Relaxed structures from a DFT study of interstitial H in amorphous InGaZnO4 (cooled at 270 K/ps)

They can include metastable forms and reference structures, such as a clean host or a free molecule. Learned potentials proposed many of the starting structures, and made any amorphous part.

A periodic cell (Ga24HIn24O96Zn24, charge +1), relaxed in r2SCAN:
169
Lattice="12.9558 0 0 0 12.9558 0 0 0 12.9558" pbc="T T T"
O 4.539 4.396 0.135
Ga 10.165 5.087 0.344
O 9.51 6.792 0.259
Zn 4.58 11.89 0.383
O 10.553 1.393 0.619
Zn 4.439 2.135 0.693
Zn 7.549 3.466 0.756
Ga 1.931 10.78 0.845
Ga 5.235 5.991 0.94
O 5.999 10.571 0.961
O 7.884 12.791 1.097
Zn 12.297 0.104 1.246
O 11.722 4.574 1.202
O 2.526 1.453 1.271
O 9.311 3.818 1.345
O 3.684 6.965 1.332
In 0.446 5.771 1.427
O 9.766 9.679 1.397
O 1.79 4.187 1.496
O 12.229 7.753 1.5
O 0.427 11.402 1.584
O 4.905 0.304 1.687
O 6.166 2.587 1.819
Ga 10.9 2.861 1.833
Zn 9.965 7.775 1.796
O 12.568 1.884 2.044
In 11.767 10.198 1.999
O 3.229 10.287 2.033
Zn 9.055 11.442 2.028
Ga 6.609 0.766 2.181
Ga 1.299 2.542 2.152
O 6.17 5.406 2.415
O 10.842 12.106 2.423
Zn 3.722 8.369 2.636
Ga 6.073 10.274 2.822
Zn 3.34 0.625 2.963
O 5.654 8.524 2.957
Ga 5.757 3.775 3.246
O 7.78 10.768 3.302
O 1.036 6.285 3.375
O 10.297 7.06 3.486
O 10.361 2.418 3.565
Zn 10.796 0.559 3.676
O 4.008 3.969 3.701
Zn 2.779 5.523 3.847
Zn 6.171 6.865 3.763
In 12.348 7.455 3.809
O 12.451 9.519 3.82
O 7.226 0.612 3.89
O 1.669 2.15 3.928
Ga 3.178 10.797 3.856
O 4.98 11.319 3.923
O 2.22 12.312 4.077
O 4.453 1.482 4.361
O 2.985 9.058 4.411
O 7.15 3.44 4.45
O 4.391 6.572 4.703
Ga 3.148 2.759 4.942
Ga 8.36 11.259 4.938
Ga 8.06 1.842 5.03
O 7.574 6.641 5.017
O 9.439 12.811 5.117
Zn 11.233 3.022 5.164
In 9.353 7.731 5.217
In 5.519 12.901 5.266
In 1.123 0.569 5.386
O 11.983 0.923 5.414
O 9.423 9.836 5.455
O 2.428 4.498 5.629
In 8.269 4.752 5.581
Ga 4.008 8.163 5.645
Zn 12.367 9.679 5.688
O 11.538 7.756 5.846
O 9.377 2.83 6.024
O 12.176 4.332 6.179
O 7.066 11.552 6.215
O 2.484 1.736 6.423
Zn 4.047 5.49 6.383
O 5.314 9.238 6.384
Ga 10.801 12.825 6.388
O 6.888 1.371 6.483
O 9.746 5.914 6.48
Ga 1 4.551 6.802
O 11.457 11.168 6.784
Ga 11.584 6.139 6.859
O 4.302 12.362 6.882
O 3.231 7.175 7
O 0.86 9.531 6.952
O 0.407 6.245 7.368
O 8.424 8.287 7.415
Ga 6.586 8.501 7.511
In 9.81 9.925 7.524
O 0.927 12.618 7.508
O 7.529 4.429 7.572
O 4.94 4.373 7.659
O 9.792 0.529 7.848
In 7.715 12.732 7.753
Zn 10.338 2.461 7.875
In 1.573 7.904 7.932
In 6.138 2.56 8.036
In 4.679 10.686 7.979
In 2.958 0.551 8.108
H 8.36 4.195 8.09
Zn 8.875 6.556 8.221
O 5.732 7.024 8.15
O 1.744 3.777 8.272
In 0.023 10.73 8.391
O 12.131 2.17 8.631
O 10.765 6.469 8.796
O 11.348 9.329 8.752
O 3.308 9.359 8.844
Ga 0.025 0.594 8.864
Ga 6.289 5.383 8.896
O 6.328 9.717 8.913
O 8.796 11.176 8.916
O 4.289 2.003 8.97
O 9.609 3.804 9.022
O 6.904 0.867 9.267
In 3.545 4.032 9.251
In 4.223 7.599 9.612
O 3.892 12.055 9.575
O 11.889 12.235 9.624
O 7.799 6.168 9.742
O 1.572 1.056 9.812
O 2.118 7.091 9.77
O 6.522 3.61 9.865
Ga 10.837 4.925 9.879
Ga 10.986 7.993 9.909
In 0.701 3.097 9.964
In 9.886 12.703 9.952
O 12.612 4.854 10.116
Zn 7.864 9.78 10.063
O 4.783 5.595 10.151
O 0.945 10.504 10.228
In 5.15 0.652 10.493
Ga 0.949 6.05 10.727
O 9.371 8.398 10.735
In 2.941 10.444 10.721
In 8.445 3.292 10.818
O 2.229 4.46 10.868
O 12.394 7.383 10.865
O 10.032 1.562 10.96
Zn 12.622 11.355 11.401
Zn 5.621 4.379 11.501
O 10.012 4.696 11.489
O 4.205 8.779 11.483
In 8.026 6.69 11.743
O 3.91 1.715 11.832
O 9.024 12.102 11.841
O 5.808 12.195 11.814
Zn 11.762 1.707 11.982
O 0.5 2.583 11.975
O 7.608 9.802 11.983
In 1.908 0.929 12.112
O 7.391 4.709 12.223
O 12.893 0.036 12.312
O 7.66 2.007 12.296
Zn 9.662 9.633 12.35
O 11.6 10.048 12.411
O 2.806 11.825 12.483
O 1.322 6.492 12.56
In 12.867 8.387 12.552
Ga 7.292 11.548 12.61
Ga 9.046 0.877 12.655
Zn 2.603 4.318 12.722
Zn 2.96 7.769 12.695
Zn 5.843 9.006 12.699
O 1.743 9.303 12.714
O 6.235 7.14 12.803

A periodic cell (Ga24HIn24O96Zn24, charge +1), relaxed in r2SCAN:
169
Lattice="12.9558 0 0 0 12.9558 0 0 0 12.9558" pbc="T T T"
O 4.536 4.403 0.145
O 9.511 6.812 0.272
Ga 10.162 5.105 0.355
Zn 4.553 11.905 0.393
O 10.542 1.368 0.628
Zn 4.419 2.145 0.69
Zn 7.546 3.473 0.757
Ga 1.902 10.74 0.819
Ga 5.246 5.998 0.942
O 5.98 10.589 0.974
O 7.881 12.804 1.1
Zn 12.23 0.08 1.198
O 11.717 4.601 1.231
O 2.504 1.434 1.264
O 9.32 3.804 1.328
O 3.698 6.974 1.339
O 9.932 9.776 1.32
O 0.259 11.251 1.334
In 0.449 5.782 1.44
O 1.782 4.18 1.517
O 12.246 7.821 1.53
O 4.9 0.322 1.685
Zn 10.057 7.83 1.745
O 6.166 2.599 1.826
Ga 10.912 2.863 1.828
O 12.562 1.849 2.026
O 3.171 10.282 2.038
Zn 9.085 11.482 2.008
Ga 1.285 2.53 2.146
Ga 6.601 0.781 2.188
In 11.772 10.204 2.313
O 6.175 5.414 2.421
O 10.864 12.124 2.525
Zn 3.73 8.372 2.646
Ga 6.088 10.284 2.831
Zn 3.326 0.622 2.957
O 5.665 8.536 2.96
Ga 5.77 3.785 3.258
O 7.816 10.764 3.279
O 1.044 6.28 3.387
O 10.332 7.212 3.49
O 10.399 2.478 3.578
Zn 10.825 0.626 3.721
O 4.02 3.965 3.715
Zn 6.175 6.872 3.768
O 7.227 0.617 3.891
O 1.663 2.147 3.924
Zn 2.792 5.515 3.851
In 12.381 7.423 3.903
Ga 3.165 10.795 3.862
O 4.97 11.324 3.911
O 12.67 9.486 3.955
O 2.169 12.296 4.037
O 4.437 1.465 4.357
O 2.998 9.055 4.416
O 7.155 3.449 4.47
O 4.395 6.571 4.71
Ga 3.143 2.757 4.94
Ga 8.379 11.275 4.926
Ga 8.054 1.845 5.049
O 7.589 6.635 5.008
O 9.435 12.842 5.132
Zn 11.231 3.075 5.198
In 9.346 7.74 5.251
In 5.518 12.9 5.265
In 1.127 0.572 5.391
O 11.988 0.945 5.442
O 9.454 9.858 5.445
O 2.415 4.502 5.626
In 8.273 4.758 5.626
Ga 4.001 8.154 5.659
Zn 12.382 9.644 5.805
O 11.534 7.766 5.895
O 9.376 2.838 6.037
O 12.163 4.376 6.221
O 7.071 11.546 6.194
O 2.492 1.738 6.42
Zn 4.035 5.48 6.389
O 5.305 9.239 6.386
Ga 10.797 12.848 6.409
O 6.876 1.363 6.486
O 9.733 5.943 6.538
Ga 0.995 4.578 6.815
O 11.462 11.188 6.791
O 4.281 12.35 6.864
Ga 11.569 6.183 6.973
O 3.232 7.166 7.014
O 0.923 9.55 6.998
O 0.423 6.276 7.385
O 8.415 8.316 7.4
Ga 6.577 8.514 7.516
In 9.822 9.934 7.532
O 0.938 12.63 7.496
O 7.516 4.385 7.59
O 4.939 4.377 7.668
In 7.705 12.718 7.75
O 9.773 0.549 7.858
Zn 10.334 2.486 7.905
In 6.143 2.556 8.046
In 1.597 7.911 7.983
In 4.662 10.688 7.976
In 2.959 0.553 8.106
H 8.36 4.21 8.112
O 5.748 7.038 8.184
O 1.75 3.78 8.266
Zn 8.909 6.65 8.311
In 0.037 10.752 8.404
O 12.134 2.18 8.619
O 11.385 9.314 8.713
Ga 0.029 0.61 8.845
Ga 6.286 5.372 8.894
O 10.795 6.566 8.851
O 3.324 9.344 8.863
O 6.323 9.744 8.907
O 8.798 11.176 8.92
O 4.287 2.003 8.966
O 9.629 3.851 9.037
O 6.896 0.85 9.265
In 3.543 4.03 9.259
In 4.234 7.593 9.648
O 3.893 12.058 9.571
O 11.878 12.26 9.583
O 1.57 1.062 9.809
O 7.802 6.107 9.751
O 2.115 7.109 9.83
O 6.506 3.593 9.887
Ga 10.844 5.008 9.898
In 9.88 12.711 9.948
In 0.7 3.099 9.961
O 12.62 4.851 10.084
Ga 11.029 8.172 10.075
Zn 7.847 9.768 10.059
O 4.783 5.592 10.162
O 0.977 10.564 10.225
In 5.144 0.661 10.491
O 9.259 8.355 10.669
In 2.956 10.448 10.726
In 8.45 3.336 10.818
Ga 0.933 6.043 10.755
O 2.227 4.442 10.872
O 10.018 1.572 10.957
O 12.357 7.288 10.969
Zn 12.568 11.347 11.358
Zn 5.621 4.375 11.512
O 10.023 4.718 11.504
O 4.21 8.787 11.507
In 8.029 6.705 11.737
O 11.445 9.792 11.704
O 3.894 1.702 11.833
O 9.018 12.109 11.847
O 5.783 12.205 11.823
Zn 11.74 1.713 11.957
O 0.477 2.574 11.975
O 7.595 9.832 12.001
In 1.885 0.925 12.102
O 7.391 4.728 12.237
O 12.842 0.021 12.267
O 7.654 2.028 12.286
Zn 9.6 9.715 12.296
O 2.781 11.819 12.498
Ga 9.034 0.896 12.64
O 1.367 6.431 12.59
In 12.812 8.443 12.576
Ga 7.267 11.575 12.62
Zn 2.594 4.379 12.738
Zn 2.947 7.746 12.691
Zn 5.834 9.014 12.728
O 1.725 9.27 12.677
O 6.241 7.154 12.808

A periodic cell (Ga24HIn24O96Zn24, charge +1), relaxed in HSE06:
169
Lattice="12.9558 0 0 0 12.9558 0 0 0 12.9558" pbc="T T T"
O 4.537 4.433 0.136
O 9.501 6.798 0.275
Ga 10.158 5.096 0.353
Zn 4.56 11.914 0.395
O 10.555 1.378 0.609
Zn 4.42 2.116 0.686
Zn 7.558 3.474 0.756
Ga 1.9 10.736 0.82
Ga 5.246 6.022 0.93
O 5.986 10.594 0.974
O 7.881 12.815 1.099
Zn 12.252 0.088 1.204
O 11.717 4.595 1.21
O 2.515 1.43 1.258
O 9.329 3.802 1.334
O 3.714 7.009 1.326
O 9.947 9.776 1.337
In 0.442 5.765 1.431
O 0.279 11.262 1.376
O 1.777 4.178 1.503
O 12.242 7.771 1.516
O 4.912 0.325 1.697
Zn 10.055 7.826 1.741
O 6.168 2.609 1.828
Ga 10.929 2.862 1.815
O 12.582 1.863 1.994
O 3.171 10.294 2.042
Zn 9.084 11.493 2.013
Ga 1.301 2.528 2.134
Ga 6.609 0.793 2.195
In 11.768 10.242 2.319
O 6.157 5.433 2.413
O 10.864 12.142 2.509
Zn 3.751 8.395 2.645
Ga 6.096 10.299 2.829
Zn 3.323 0.623 2.97
O 5.679 8.554 2.976
Ga 5.752 3.809 3.24
O 7.817 10.783 3.289
O 1.018 6.264 3.377
O 10.324 7.206 3.488
O 10.435 2.48 3.562
Zn 10.792 0.621 3.742
O 4.011 3.959 3.724
Zn 6.18 6.88 3.771
O 7.233 0.655 3.901
O 1.673 2.128 3.911
Zn 2.773 5.508 3.862
In 12.365 7.418 3.867
O 12.625 9.471 3.944
Ga 3.174 10.8 3.863
O 4.976 11.332 3.913
O 2.173 12.29 4.058
O 4.433 1.453 4.377
O 3.013 9.066 4.423
O 7.115 3.503 4.48
O 4.394 6.574 4.711
Ga 3.136 2.744 4.938
Ga 8.383 11.252 4.943
O 7.604 6.642 5.003
Ga 7.981 1.91 5.057
O 9.472 12.773 5.128
Zn 11.215 3.081 5.19
In 9.359 7.727 5.248
In 5.514 12.896 5.274
In 1.123 0.562 5.389
O 11.994 0.917 5.452
O 9.425 9.822 5.479
O 2.408 4.489 5.629
In 8.257 4.779 5.642
Ga 4.009 8.156 5.658
Zn 12.384 9.612 5.806
O 11.545 7.736 5.87
O 9.346 2.853 6.008
O 12.158 4.371 6.223
O 7.078 11.582 6.195
O 2.477 1.724 6.415
Zn 4.025 5.476 6.383
O 5.307 9.23 6.403
Ga 10.808 12.814 6.409
O 6.854 1.387 6.499
O 9.732 5.948 6.538
Ga 0.988 4.572 6.815
O 11.458 11.155 6.804
O 4.289 12.344 6.875
Ga 11.571 6.17 6.96
O 3.233 7.167 7.003
O 0.904 9.521 7.022
O 0.418 6.263 7.388
O 8.406 8.316 7.439
Ga 6.574 8.525 7.546
In 9.815 9.92 7.55
O 0.939 12.613 7.494
O 7.511 4.401 7.596
O 4.937 4.386 7.678
In 7.715 12.74 7.744
O 9.78 0.544 7.845
Zn 10.338 2.47 7.93
In 1.6 7.886 7.97
In 4.659 10.683 7.976
In 2.96 0.55 8.095
In 6.127 2.563 8.063
H 8.345 4.216 8.115
O 5.741 7.063 8.234
O 1.75 3.782 8.262
Zn 8.908 6.645 8.321
In 0.029 10.737 8.406
O 12.148 2.166 8.622
O 11.369 9.31 8.731
Ga 0.044 0.597 8.84
Ga 6.276 5.382 8.906
O 10.795 6.548 8.855
O 3.34 9.341 8.868
O 6.333 9.787 8.899
O 8.809 11.194 8.909
O 4.276 2.007 8.963
O 9.626 3.844 9.043
O 6.861 0.841 9.244
In 3.537 4.027 9.252
O 3.891 12.054 9.563
O 11.885 12.255 9.579
In 4.214 7.59 9.667
O 1.582 1.058 9.789
O 7.798 6.104 9.763
O 2.106 7.105 9.818
In 0.707 3.096 9.946
O 6.512 3.6 9.883
Ga 10.847 4.993 9.902
In 9.896 12.702 9.941
O 12.62 4.839 10.096
Ga 11.021 8.143 10.068
Zn 7.851 9.796 10.062
O 4.767 5.587 10.156
O 0.991 10.568 10.208
In 5.128 0.642 10.476
O 9.265 8.356 10.685
In 2.959 10.455 10.71
In 8.445 3.357 10.817
Ga 0.932 6.037 10.753
O 10.033 1.554 10.935
O 2.228 4.44 10.855
O 12.356 7.289 10.972
Zn 12.588 11.338 11.353
Zn 5.628 4.399 11.51
O 10.021 4.713 11.502
O 4.192 8.798 11.504
In 8.033 6.703 11.74
O 11.46 9.804 11.744
O 3.897 1.672 11.829
O 9.017 12.124 11.837
O 5.788 12.227 11.828
Zn 11.758 1.688 11.949
O 0.494 2.548 11.937
O 7.604 9.86 11.999
In 1.893 0.92 12.091
O 7.396 4.735 12.238
O 12.874 0.006 12.274
O 7.689 2.046 12.278
Zn 9.609 9.715 12.305
O 2.787 11.798 12.493
Ga 9.056 0.906 12.617
O 1.37 6.41 12.586
In 12.789 8.429 12.585
Ga 7.271 11.598 12.618
Zn 2.602 4.407 12.728
Zn 2.923 7.76 12.693
Zn 5.841 9.028 12.71
O 1.685 9.262 12.703
O 6.251 7.166 12.792

A periodic cell (Ga24HIn24O96Zn24, charge +1), relaxed in r2SCAN:
169
Lattice="12.9558 0 0 0 12.9558 0 0 0 12.9558" pbc="T T T"
O 4.555 4.274 0.116
Zn 4.667 12.015 0.218
Ga 10.161 5.142 0.431
O 9.426 6.817 0.356
O 10.616 1.38 0.624
Zn 4.486 2.191 0.63
Zn 7.581 3.422 0.781
Ga 5.293 5.886 0.875
O 5.975 10.61 0.903
Ga 2.013 10.664 0.882
O 3.739 6.871 1.117
O 7.912 12.793 1.065
Zn 12.416 0.081 1.244
O 2.559 1.531 1.212
O 11.733 4.576 1.234
O 9.75 9.776 1.316
O 9.337 3.802 1.365
O 1.813 4.247 1.52
In 0.446 5.802 1.456
O 12.262 7.737 1.462
O 4.939 0.319 1.624
O 0.522 11.364 1.592
Ga 10.923 2.844 1.84
Zn 9.534 7.957 1.836
O 6.174 2.607 1.873
In 11.806 10.181 1.898
Zn 9.117 11.53 2.037
O 12.619 1.863 2.097
Ga 1.33 2.592 2.138
Ga 6.633 0.774 2.16
O 3.078 9.995 2.263
Zn 3.938 8.24 2.43
O 10.931 12.108 2.402
O 6.066 5.352 2.465
O 5.864 8.53 2.752
Ga 6.133 10.318 2.757
Zn 3.374 0.707 2.881
O 7.838 10.774 3.275
Ga 5.889 3.716 3.411
O 0.723 6.271 3.485
O 9.986 7.18 3.458
O 10.397 2.379 3.585
Zn 10.982 0.552 3.66
Zn 6.16 6.882 3.692
In 12.037 7.472 3.712
O 12.343 9.513 3.78
O 7.266 0.555 3.855
O 1.839 2.237 3.89
Ga 3.195 10.889 3.893
O 5.01 11.302 3.883
O 2.245 12.415 3.971
O 3.981 7.159 4.11
O 4.538 1.558 4.226
O 7.477 3.345 4.292
Zn 2.392 6.019 4.332
O 4.593 4.166 4.647
Ga 8.362 11.261 4.934
Ga 8.256 1.735 4.984
Ga 3.275 2.817 4.996
O 7.364 6.59 5.116
O 9.465 12.829 5.113
In 5.565 0.009 5.219
Zn 11.203 3.069 5.186
In 1.203 0.642 5.346
In 9.18 7.676 5.317
O 2.872 9.672 5.26
O 12.062 0.875 5.39
O 9.356 9.813 5.499
O 2.288 4.513 5.578
Ga 4.048 8.232 5.628
In 8.172 4.67 5.67
Zn 12.227 9.617 5.657
O 11.433 7.738 5.819
H 2.036 9.708 5.852
O 9.454 2.75 6.101
O 7.062 11.57 6.203
O 12.152 4.32 6.25
Zn 4.11 5.267 6.295
O 5.472 9.138 6.303
O 6.952 1.385 6.42
O 2.605 1.735 6.403
O 9.748 5.818 6.371
Ga 10.855 12.809 6.376
O 3.148 6.981 6.611
O 0.886 9.446 6.832
O 11.463 11.127 6.762
O 4.326 12.311 6.788
Ga 0.959 4.545 6.857
Ga 11.556 6.136 6.854
O 0.395 6.268 7.376
O 8.479 8.112 7.443
Ga 6.649 8.324 7.507
In 9.785 9.85 7.544
O 1 12.585 7.463
O 7.454 4.536 7.585
O 4.885 4.295 7.718
In 7.79 12.755 7.707
O 9.867 0.485 7.853
Zn 10.344 2.471 7.918
In 1.704 7.832 7.873
In 4.788 10.622 7.857
In 6.294 2.631 7.996
In 3.04 0.498 8.079
O 5.592 6.95 8.062
Zn 8.841 6.073 8.2
O 1.761 3.75 8.276
In 0.066 10.681 8.31
O 12.18 2.106 8.63
O 3.369 9.259 8.684
O 11.41 9.27 8.668
Ga 0.093 0.538 8.841
O 10.75 6.394 8.757
O 4.391 1.934 8.916
Ga 6.264 5.361 8.865
O 6.342 9.57 8.887
O 8.798 11.136 8.911
O 9.715 3.782 9.143
O 7.05 0.909 9.234
In 3.575 3.939 9.292
O 4.008 11.974 9.495
O 11.956 12.169 9.597
O 7.691 6.287 9.741
O 2.209 7.034 9.724
In 4.326 7.587 9.666
O 1.643 1.004 9.789
Ga 11.002 7.939 9.823
O 6.543 3.579 9.898
In 9.943 12.646 9.933
In 0.718 3.043 9.958
Ga 10.897 4.924 9.957
Zn 7.872 9.692 10.045
O 1.034 10.47 10.137
O 12.662 4.817 10.151
O 4.799 5.568 10.181
In 5.272 0.647 10.402
In 3.022 10.433 10.639
Ga 1.001 6.025 10.683
O 9.457 8.418 10.721
In 8.473 3.299 10.817
O 12.455 7.386 10.767
O 2.262 4.409 10.871
O 10.1 1.491 10.969
O 4.254 8.809 11.436
Zn 12.731 11.308 11.358
Zn 5.65 4.338 11.481
O 9.973 4.872 11.538
In 8.075 6.636 11.728
O 5.935 12.183 11.702
O 3.99 1.568 11.803
O 9.117 12.037 11.853
Zn 11.818 1.641 11.975
O 0.542 2.533 11.969
O 7.631 9.762 11.97
In 1.972 0.894 12.095
O 7.738 1.995 12.3
O 7.386 4.677 12.269
Zn 9.731 9.692 12.274
O 0.019 12.938 12.302
O 11.693 10.05 12.43
O 1.322 6.449 12.522
In 12.88 8.326 12.507
O 2.868 11.73 12.513
Ga 9.12 0.849 12.636
Zn 2.974 7.732 12.574
Ga 7.359 11.515 12.584
Zn 2.598 4.381 12.738
Zn 5.904 8.966 12.726
O 1.766 9.249 12.693
O 6.273 7.101 12.788

A periodic cell (Ga24HIn24O96Zn24, charge +1), relaxed in HSE06:
169
Lattice="12.9558 0 0 0 12.9558 0 0 0 12.9558" pbc="T T T"
O 4.548 4.284 0.115
Zn 4.665 12.03 0.219
O 9.418 6.792 0.346
Ga 10.15 5.12 0.418
O 10.624 1.381 0.607
Zn 4.479 2.186 0.632
Zn 7.593 3.409 0.773
Ga 5.287 5.895 0.872
Ga 2.009 10.649 0.892
O 5.97 10.614 0.908
O 3.748 6.89 1.118
O 7.908 12.803 1.061
Zn 12.431 0.081 1.247
O 2.566 1.529 1.208
O 11.725 4.561 1.206
O 9.773 9.779 1.323
O 9.34 3.793 1.372
In 0.418 5.782 1.437
O 1.799 4.247 1.511
O 12.23 7.701 1.452
O 4.947 0.329 1.631
O 0.518 11.353 1.593
Ga 10.934 2.836 1.825
Zn 9.591 7.94 1.809
O 6.182 2.614 1.883
In 11.8 10.207 1.922
Zn 9.115 11.535 2.032
O 12.634 1.869 2.064
Ga 1.339 2.588 2.129
Ga 6.637 0.781 2.17
O 3.066 9.989 2.281
O 10.93 12.12 2.402
O 6.064 5.373 2.46
Zn 3.933 8.233 2.459
O 5.847 8.551 2.789
Ga 6.13 10.331 2.759
Zn 3.368 0.693 2.888
O 7.832 10.798 3.279
Ga 5.899 3.744 3.399
O 0.711 6.267 3.449
O 10.004 7.202 3.461
O 10.434 2.393 3.571
Zn 10.959 0.554 3.679
Zn 6.197 6.9 3.68
In 12.046 7.472 3.702
O 12.352 9.501 3.775
O 7.266 0.585 3.867
O 1.839 2.217 3.879
Ga 3.195 10.88 3.906
O 5.003 11.307 3.887
O 2.234 12.396 3.984
O 3.956 7.146 4.136
O 4.521 1.512 4.255
O 7.459 3.38 4.321
Zn 2.39 5.967 4.26
O 4.561 4.141 4.604
Ga 8.372 11.258 4.939
Ga 8.213 1.767 5.009
Ga 3.269 2.785 4.983
O 7.396 6.595 5.1
O 9.481 12.806 5.11
Zn 11.188 3.096 5.173
In 5.569 12.95 5.231
In 1.2 0.624 5.345
In 9.196 7.678 5.314
O 2.874 9.661 5.273
O 12.074 0.837 5.392
O 9.339 9.802 5.519
O 2.278 4.512 5.56
Ga 4.042 8.213 5.65
In 8.171 4.689 5.695
Zn 12.248 9.603 5.659
O 11.445 7.73 5.806
H 2.047 9.702 5.858
O 9.45 2.754 6.09
O 12.15 4.338 6.236
O 7.079 11.6 6.199
Zn 4.086 5.235 6.273
O 5.457 9.131 6.322
O 6.944 1.4 6.439
O 2.582 1.727 6.398
O 9.749 5.834 6.377
Ga 10.86 12.786 6.374
O 3.196 6.973 6.681
Ga 0.954 4.555 6.84
O 11.467 11.108 6.767
O 4.341 12.315 6.81
Ga 11.556 6.141 6.853
O 0.893 9.434 6.853
O 0.393 6.272 7.366
O 8.476 8.122 7.453
Ga 6.651 8.368 7.533
O 1.008 12.569 7.464
O 7.449 4.551 7.593
In 9.795 9.844 7.551
O 4.889 4.309 7.715
In 7.793 12.763 7.711
O 9.869 0.475 7.843
Zn 10.348 2.454 7.927
In 1.704 7.817 7.868
In 4.768 10.623 7.867
In 6.277 2.637 8.009
In 3.04 0.505 8.07
O 5.634 6.997 8.147
Zn 8.837 6.123 8.204
O 1.758 3.769 8.26
In 0.071 10.67 8.317
O 12.196 2.093 8.617
O 3.379 9.258 8.701
O 11.412 9.261 8.669
Ga 0.11 0.531 8.832
O 10.749 6.395 8.769
O 4.373 1.948 8.916
Ga 6.27 5.369 8.879
O 6.376 9.662 8.856
O 8.829 11.151 8.899
O 6.998 0.895 9.21
O 9.722 3.756 9.158
In 3.565 3.949 9.268
O 3.992 11.976 9.496
O 11.976 12.163 9.589
O 2.178 7.045 9.726
In 4.284 7.567 9.673
O 1.653 1.013 9.767
O 7.718 6.244 9.777
Ga 10.998 7.943 9.836
In 0.721 3.048 9.931
O 6.541 3.581 9.895
In 9.973 12.63 9.922
Ga 10.89 4.918 9.954
O 12.655 4.811 10.142
Zn 7.88 9.737 10.05
O 1.048 10.468 10.133
O 4.782 5.557 10.171
In 5.245 0.631 10.386
In 3.026 10.435 10.633
Ga 0.984 6.02 10.687
O 9.459 8.446 10.724
In 8.461 3.332 10.81
O 2.26 4.411 10.849
O 12.429 7.372 10.8
O 10.13 1.45 10.952
O 4.229 8.802 11.429
Zn 12.755 11.301 11.364
Zn 5.643 4.348 11.478
O 9.973 4.844 11.535
In 8.057 6.633 11.748
O 5.932 12.207 11.707
O 3.989 1.537 11.807
O 9.113 12.033 11.845
O 0.556 2.52 11.925
Zn 11.837 1.621 11.968
O 7.618 9.787 11.969
In 1.976 0.902 12.083
O 7.781 2.01 12.278
O 7.373 4.681 12.277
Zn 9.735 9.728 12.272
O 0.055 12.931 12.306
O 11.7 10.054 12.428
O 1.317 6.426 12.523
In 12.853 8.322 12.525
O 2.871 11.697 12.52
Ga 9.144 0.85 12.603
Zn 2.949 7.734 12.585
Ga 7.35 11.536 12.586
Zn 2.593 4.404 12.726
Zn 5.895 8.981 12.704
O 1.73 9.227 12.73
O 6.27 7.111 12.79
